Relaxed structures: Cmcm TiSi2(010) on I4/mcm Co2B(211)

4 cells of TiSi2(010) on 2 of Co2B(211), with [001] along [11-3]; the film is strained by +3.1% and +1.4% in the plane and −1.0% along its normal. The learned potential PET-MAD placed the film on the substrate, for up to three pairs of terminations. DFT then relaxed up to 6 Å on each side of the interface, with the rest of the substrate held and the rest of the film rigid, and the same atoms of each slab alone.

The interface (24 B, 48 Co, 32 Si and 16 Ti atoms), relaxed in r2SCAN+rVV10:
120
Lattice="3.3175 6.4487 0 -4.8249 6.4487 0 0 0 38.4" pbc="T T F"
B 0.905 3.121 7.457
B 0.151 9.569 7.457
Co -1.024 6.096 7.617
Co 3.047 6.096 7.617
Co -1.131 3.426 7.935
Co -1.884 9.875 7.935
Co -2.99 7.739 7.956
Co 1.081 7.739 7.956
Co -3.097 5.068 8.274
Co 0.974 5.068 8.274
B -0.201 1.595 8.433
B -0.955 8.044 8.433
B -2.06 6.518 9.409
B 2.011 6.518 9.409
Co 0.836 3.045 9.568
Co 0.082 9.494 9.568
Co -1.131 4.687 9.907
Co -4.096 6.824 9.886
Co -0.025 6.824 9.886
Co -1.884 11.136 9.907
Co -1.237 2.017 10.225
Co -1.991 8.466 10.225
B -3.166 4.993 10.385
B 0.905 4.993 10.385
B -0.201 3.467 11.36
B -0.954 9.916 11.36
Co -2.13 6.443 11.519
Co 1.942 6.443 11.519
Co -2.236 3.773 11.838
Co 1.835 3.773 11.838
Co 0.729 1.636 11.859
Co -0.025 8.085 11.859
Co -0.131 5.415 12.177
Co -0.885 11.864 12.177
B -1.307 1.942 12.336
B -2.06 8.39 12.336
B -3.166 6.865 13.312
B 0.905 6.865 13.312
Co -0.254 3.388 13.476
Co -0.992 9.826 13.455
Co -0.363 0.726 13.796
Co -2.217 5.023 13.797
Co 1.844 5.04 13.798
Co -1.125 7.165 13.785
Co -3.078 8.815 14.15
Co 0.999 8.808 14.145
B -0.174 5.333 14.278
B -0.929 11.779 14.277
B -1.994 10.307 15.169
B -1.278 3.802 15.299
Co -3.206 6.794 15.431
Co 0.876 6.789 15.427
Co 0.758 4.106 15.742
Co -1.099 8.426 15.748
Co 0.022 10.544 15.728
Co -0.345 1.978 15.788
Co -1.212 5.759 16.034
Co 2.871 5.779 16.05
B -3.182 8.676 16.324
B 0.955 8.725 16.295
B -0.112 7.2 17.227
Co -2.112 10.171 17.222
B -4.184 7.216 17.286
Co -1.347 3.778 17.486
Co -3.296 5.329 17.732
Co 0.831 5.364 17.738
Co 1.928 7.506 17.735
Co -2.139 7.593 17.776
B -1.229 5.83 17.992
Co -0.113 9.106 18.039
Co 0.65 2.71 18.135
B 2.89 5.702 18.102
Ti -1.951 10.213 19.605
Ti -3.709 6.873 19.68
Si -2.768 4.439 19.836
Ti 1.539 8.579 19.816
Ti -0.296 5.035 19.863
Si -1.089 7.669 19.918
Si 1.997 6.12 19.993
Si 0.597 2.788 20.4
Si -1.958 6.042 21.593
Si -0.253 9.31 21.645
Si -0.333 1.141 21.798
Si 1.412 4.493 21.8
Ti 0.507 6.88 22.325
Ti -2.638 8.459 22.34
Ti -1.105 3.633 22.382
Ti -1.001 11.68 22.367
Si 0.534 2.822 24.33
Si -2.719 4.438 24.33
Si -0.263 5.241 24.31
Si 2.192 6.05 24.328
Si -3.491 6.851 24.313
Si -1.049 7.658 24.316
Si 1.394 8.464 24.308
Si -1.833 10.078 24.318
Ti -0.298 1.211 26.292
Ti 1.361 4.435 26.292
Ti -1.881 6.047 26.292
Ti -0.223 9.272 26.292
Si -1.089 3.63 26.881
Si 0.57 6.854 26.881
Si -2.672 8.466 26.881
Si -1.013 11.69 26.881
Si -0.26 5.241 28.497
Si -3.502 6.853 28.497
Si 1.399 8.466 28.497
Si -1.843 10.078 28.497
Ti 0.532 2.822 28.957
Ti -2.71 4.434 28.957
Ti 2.191 6.046 28.957
Ti -1.051 7.658 28.957
Si -0.291 1.21 30.954
Si -1.09 3.629 30.969
Si 1.368 4.435 30.954
Si -1.874 6.047 30.954
Si 0.569 6.854 30.969
Si -2.673 8.466 30.969
Si -0.216 9.271 30.954
Si -1.014 11.69 30.969

The strained slab of Cmcm TiSi2(010) alone (32 Si and 16 Ti atoms), relaxed in r2SCAN+rVV10:
48
Lattice="3.3175 6.4487 0 -4.8249 6.4487 0 0 0 25.6" pbc="T T F"
Ti -0.202 5.231 7.224
Ti -3.444 6.843 7.223
Ti 1.457 8.456 7.223
Ti -1.785 10.068 7.224
Si 0.59 2.813 7.36
Si -2.652 4.425 7.356
Si 2.248 6.037 7.359
Si -0.993 7.65 7.359
Si -0.239 1.2 9.094
Si 1.419 4.425 9.094
Si -1.823 6.037 9.093
Si -0.164 9.262 9.093
Ti -1.031 3.619 9.73
Ti 0.628 6.843 9.73
Ti -2.614 8.456 9.73
Ti -0.956 11.68 9.73
Si 0.59 2.814 11.705
Si -2.652 4.426 11.705
Si -0.202 5.231 11.687
Si 2.249 6.038 11.705
Si -3.443 6.844 11.687
Si -0.993 7.65 11.704
Si 1.457 8.456 11.688
Si -1.785 10.068 11.688
Ti -0.239 1.201 13.664
Ti 1.419 4.426 13.664
Ti -1.823 6.038 13.664
Ti -0.164 9.262 13.664
Si -1.03 3.62 14.253
Si 0.629 6.844 14.253
Si -2.613 8.456 14.253
Si -0.954 11.681 14.253
Si -0.201 5.231 15.868
Si -3.443 6.843 15.868
Si 1.458 8.456 15.868
Si -1.784 10.068 15.868
Ti 0.591 2.812 16.329
Ti -2.651 4.424 16.329
Ti 2.249 6.036 16.329
Ti -0.993 7.648 16.329
Si -0.233 1.201 18.326
Si -1.031 3.619 18.341
Si 1.426 4.425 18.326
Si -1.816 6.037 18.326
Si 0.628 6.844 18.341
Si -2.614 8.456 18.341
Si -0.157 9.262 18.326
Si -0.955 11.68 18.341

The interface (24 B, 48 Co, 32 Si and 16 Ti atoms), relaxed in r2SCAN+rVV10:
120
Lattice="3.3175 6.4487 0 -4.8249 6.4487 0 0 0 38.4" pbc="T T F"
B 0.905 3.121 7.293
B 0.151 9.569 7.293
Co -1.024 6.096 7.452
Co 3.047 6.096 7.452
Co -1.131 3.426 7.77
Co -2.99 7.739 7.791
Co 1.081 7.739 7.791
Co -1.884 9.875 7.77
Co -3.097 5.068 8.11
Co 0.974 5.068 8.11
B -0.201 1.595 8.269
B -0.955 8.044 8.269
B -2.06 6.518 9.244
B 2.011 6.518 9.244
Co 0.836 3.045 9.403
Co 0.082 9.494 9.403
Co -1.131 4.687 9.743
Co -4.096 6.824 9.722
Co -0.025 6.824 9.722
Co -1.884 11.136 9.743
Co -1.237 2.017 10.061
Co -1.991 8.466 10.061
B -3.166 4.993 10.22
B 0.905 4.993 10.22
B -0.201 3.467 11.196
B -0.954 9.916 11.196
Co -2.13 6.443 11.355
Co 1.942 6.443 11.355
Co 0.729 1.636 11.694
Co -2.236 3.773 11.673
Co 1.835 3.773 11.673
Co -0.025 8.085 11.694
Co -0.131 5.415 12.012
Co -0.885 11.864 12.012
B -1.307 1.942 12.171
B -2.06 8.39 12.171
B -3.166 6.865 13.147
B 0.905 6.865 13.147
Co -0.253 3.389 13.303
Co -1.025 9.841 13.312
Co -0.37 0.717 13.618
Co -2.24 5.041 13.643
Co -1.132 7.176 13.624
Co 1.845 5.027 13.65
Co 0.975 8.825 13.939
Co -3.089 8.808 13.982
B -0.189 5.343 14.114
B -0.959 11.791 14.132
B -1.302 3.819 15.067
B -2.051 10.26 15.143
Co 0.846 6.808 15.241
Co -3.229 6.792 15.286
Co -0.347 1.981 15.566
Co 0.757 4.106 15.574
Co -1.128 8.437 15.607
Co -0.035 10.578 15.575
Co -1.243 5.789 15.87
Co 2.84 5.767 15.951
B 0.934 8.771 15.997
B -3.147 8.746 16.151
Co -1.368 3.756 17.139
B -4.245 7.247 17.064
B -0.197 7.189 17.123
Co 0.711 5.408 17.442
Co -2.124 10.237 17.374
Co 1.8 7.592 17.47
Co -3.32 5.345 17.604
Co -2.185 7.562 17.592
Co -0.076 9.153 17.802
Co 0.587 2.685 17.887
B -1.197 5.692 17.906
B 2.713 5.824 18.043
Si -0.296 1.147 19.321
Si 1.339 4.42 19.293
Si -2.245 6.196 19.543
Ti -1.236 3.764 19.823
Ti 0.317 6.875 19.824
Si -0.353 9.323 19.946
Ti -2.806 8.584 20.079
Ti -1.194 11.676 20.119
Si 0.357 2.896 21.938
Si -0.421 5.31 21.877
Si 2.007 6.116 21.92
Si 1.257 8.52 21.88
Si -2.851 4.509 21.97
Si -3.683 6.928 21.986
Si -1.231 7.717 21.971
Si -2.02 10.14 22.034
Ti -0.477 1.288 23.933
Ti 1.17 4.514 23.937
Ti -2.034 6.112 23.947
Ti -0.365 9.332 23.937
Si -1.256 3.699 24.513
Si 0.403 6.924 24.513
Si -2.839 8.536 24.513
Si -1.18 11.76 24.513
Si -0.425 5.311 26.077
Si -3.667 6.923 26.077
Si 1.234 8.535 26.077
Si -2.008 10.147 26.077
Ti 0.368 2.892 26.63
Ti -2.874 4.504 26.63
Ti 2.026 6.116 26.63
Ti -1.216 7.728 26.63
Si -0.459 1.281 28.623
Si -1.25 3.7 28.64
Si 1.2 4.505 28.623
Si -2.042 6.118 28.623
Si 0.409 6.925 28.64
Si -2.833 8.537 28.64
Si -0.383 9.342 28.623
Si -1.174 11.761 28.64
Ti -0.426 5.308 30.59
Ti -3.667 6.92 30.59
Ti 1.233 8.532 30.59
Ti -2.009 10.144 30.59
Si 0.366 2.888 31.117
Si -2.876 4.5 31.117
Si 2.025 6.113 31.117
Si -1.217 7.725 31.117

The strained slab of Cmcm TiSi2(010) alone (32 Si and 16 Ti atoms), relaxed in r2SCAN+rVV10:
48
Lattice="3.3175 6.4487 0 -4.8249 6.4487 0 0 0 25.6" pbc="T T F"
Si -0.459 1.302 7.072
Si 1.199 4.526 7.072
Si -2.042 6.138 7.072
Si -0.384 9.363 7.072
Ti -1.251 3.72 7.504
Ti 0.408 6.944 7.504
Ti -2.834 8.557 7.504
Ti -1.175 11.781 7.504
Si -0.422 5.332 9.448
Si -3.664 6.945 9.448
Si 1.237 8.557 9.448
Si -2.005 10.169 9.448
Si 0.37 2.914 9.46
Si -2.872 4.526 9.46
Si 2.029 6.138 9.46
Si -1.213 7.751 9.46
Ti -0.46 1.302 11.443
Ti 1.199 4.526 11.443
Ti -2.043 6.138 11.443
Ti -0.384 9.363 11.443
Si -1.252 3.72 12.021
Si 0.407 6.945 12.021
Si -2.835 8.557 12.021
Si -1.176 11.781 12.021
Si -0.421 5.332 13.584
Si -3.663 6.944 13.584
Si 1.238 8.556 13.584
Si -2.004 10.168 13.584
Ti 0.372 2.913 14.138
Ti -2.87 4.525 14.138
Ti 2.031 6.137 14.138
Ti -1.211 7.749 14.138
Si -0.455 1.302 16.131
Si -1.246 3.721 16.147
Si 1.204 4.526 16.131
Si -2.038 6.139 16.131
Si 0.413 6.945 16.147
Si -2.829 8.558 16.147
Si -0.379 9.363 16.131
Si -1.17 11.782 16.147
Ti -0.421 5.329 18.098
Ti -3.663 6.941 18.098
Ti 1.237 8.553 18.098
Ti -2.005 10.165 18.098
Si 0.371 2.909 18.625
Si -2.871 4.521 18.625
Si 2.029 6.134 18.625
Si -1.213 7.746 18.625

The interface (24 B, 48 Co, 32 Si and 16 Ti atoms), relaxed in r2SCAN+rVV10:
120
Lattice="3.3175 6.4487 0 -4.8249 6.4487 0 0 0 38.4" pbc="T T F"
B 0.905 3.121 7.489
B 0.151 9.569 7.489
Co -1.024 6.096 7.648
Co 3.047 6.096 7.648
Co -1.131 3.426 7.966
Co -2.99 7.739 7.987
Co 1.081 7.739 7.987
Co -1.884 9.875 7.966
Co -3.097 5.068 8.306
Co 0.974 5.068 8.306
B -0.201 1.595 8.465
B -0.955 8.044 8.465
B -2.06 6.518 9.441
B 2.011 6.518 9.441
Co 0.836 3.045 9.6
Co 0.082 9.494 9.6
Co -1.131 4.687 9.939
Co -4.096 6.824 9.918
Co -0.025 6.824 9.918
Co -1.884 11.136 9.939
Co -1.237 2.017 10.257
Co -1.991 8.466 10.257
B -3.166 4.993 10.416
B 0.905 4.993 10.416
B -0.201 3.467 11.392
B -0.954 9.916 11.392
Co -2.13 6.443 11.551
Co 1.942 6.443 11.551
Co 0.729 1.636 11.89
Co -2.236 3.773 11.869
Co 1.835 3.773 11.869
Co -0.025 8.085 11.89
Co -0.131 5.415 12.209
Co -0.885 11.864 12.209
B -1.307 1.942 12.368
B -2.06 8.39 12.368
B -3.166 6.865 13.343
B 0.905 6.865 13.343
Co -0.255 3.391 13.507
Co -1.018 9.836 13.502
Co -0.373 0.718 13.809
Co -2.223 5.027 13.819
Co 1.826 5.033 13.845
Co -1.128 7.177 13.836
Co -3.093 8.818 14.181
Co 0.981 8.815 14.158
B -0.2 5.335 14.333
B -0.929 11.791 14.298
B -1.284 3.837 15.28
B -2.048 10.269 15.288
Co -3.213 6.788 15.449
Co 0.845 6.804 15.464
Co -0.363 1.975 15.767
Co 0.74 4.116 15.805
Co -1.134 8.451 15.813
Co -0.004 10.566 15.755
Co 2.834 5.761 16.048
Co -1.2 5.793 16.128
B 0.906 8.742 16.277
B -3.187 8.687 16.357
B -4.223 7.167 17.23
B -0.173 7.245 17.3
Co -1.353 3.773 17.363
Co -2.19 10.201 17.416
Co -3.303 5.387 17.709
Co 1.841 7.549 17.713
Co 0.745 5.352 17.923
Co -2.167 7.594 17.856
B 2.822 5.765 18.022
Co 0.527 2.531 18.082
Co -0.078 9.263 18.099
B -1.255 5.809 18.156
Si -1.516 2.669 19.527
Si -1.4 10.778 19.541
Si 0.911 3.735 19.839
Si -2.391 5.002 19.767
Si 2.332 6.726 19.82
Si -3.35 7.752 19.808
Si -0.964 8.288 19.85
Si -0.097 5.939 19.959
Ti -4.078 5.965 21.654
Ti 0.794 7.558 21.748
Ti -0.863 4.325 21.775
Ti -2.41 9.253 21.79
Si -0.035 1.935 22.318
Si 0.032 9.993 22.314
Si 1.603 5.177 22.357
Si -1.652 6.778 22.355
Si 0.786 3.545 23.922
Si -2.459 5.157 23.917
Si 2.458 6.779 23.922
Si -0.792 8.39 23.921
Ti -1.662 2.744 24.475
Ti -0.003 5.968 24.475
Ti -3.245 7.581 24.475
Ti -1.586 10.805 24.475
Si -0.833 4.356 26.444
Si -4.074 5.968 26.444
Si 0.826 7.58 26.444
Si -2.416 9.193 26.444
Si -0.041 1.937 26.454
Si 1.618 5.162 26.454
Si -1.624 6.774 26.454
Si 0.035 9.998 26.454
Ti 0.786 3.546 28.403
Ti -2.456 5.158 28.403
Ti 2.445 6.77 28.403
Ti -0.797 8.383 28.403
Si -1.664 2.744 29.014
Si -0.005 5.968 29.014
Si -3.247 7.581 29.014
Si -1.588 10.805 29.014
Si -0.834 4.356 30.728
Si -4.075 5.968 30.728
Si 0.825 7.58 30.728
Si -2.417 9.192 30.728
Ti -0.043 1.937 30.89
Ti 1.615 5.161 30.89
Ti -1.627 6.773 30.89
Ti 0.032 9.997 30.89

The strained slab of Cmcm TiSi2(010) alone (32 Si and 16 Ti atoms), relaxed in r2SCAN+rVV10:
48
Lattice="3.3175 6.4487 0 -4.8249 6.4487 0 0 0 25.6" pbc="T T F"
Si 0.819 3.55 7.15
Si -2.434 5.166 7.149
Si -1.638 2.742 7.246
Si 0.024 5.974 7.246
Si 2.467 6.778 7.158
Si -3.222 7.583 7.247
Si -0.764 8.386 7.158
Si -1.562 10.807 7.245
Ti -0.808 4.358 9.261
Ti -4.05 5.97 9.266
Ti 0.851 7.582 9.271
Ti -2.39 9.195 9.266
Si -0.016 1.94 9.715
Si 1.642 5.164 9.715
Si -1.599 6.776 9.715
Si 0.06 10.001 9.715
Si 0.813 3.552 11.341
Si -2.428 5.164 11.341
Si 2.472 6.776 11.342
Si -0.771 8.389 11.342
Ti -1.637 2.746 11.931
Ti 0.022 5.97 11.931
Ti -3.22 7.583 11.931
Ti -1.562 10.807 11.931
Si -0.017 1.939 13.91
Si -0.808 4.358 13.9
Si 1.642 5.164 13.91
Si -4.05 5.97 13.9
Si -1.6 6.776 13.91
Si 0.851 7.582 13.9
Si -2.391 9.195 13.9
Si 0.059 10 13.91
Ti 0.81 3.548 15.859
Ti -2.432 5.16 15.859
Ti 2.469 6.772 15.859
Ti -0.773 8.384 15.859
Si -1.64 2.746 16.47
Si 0.019 5.97 16.47
Si -3.223 7.583 16.47
Si -1.564 10.807 16.47
Si -0.809 4.357 18.184
Si -4.051 5.97 18.184
Si 0.85 7.582 18.184
Si -2.392 9.194 18.184
Ti -0.019 1.938 18.346
Ti 1.64 5.163 18.346
Ti -1.602 6.775 18.346
Ti 0.057 9.999 18.346
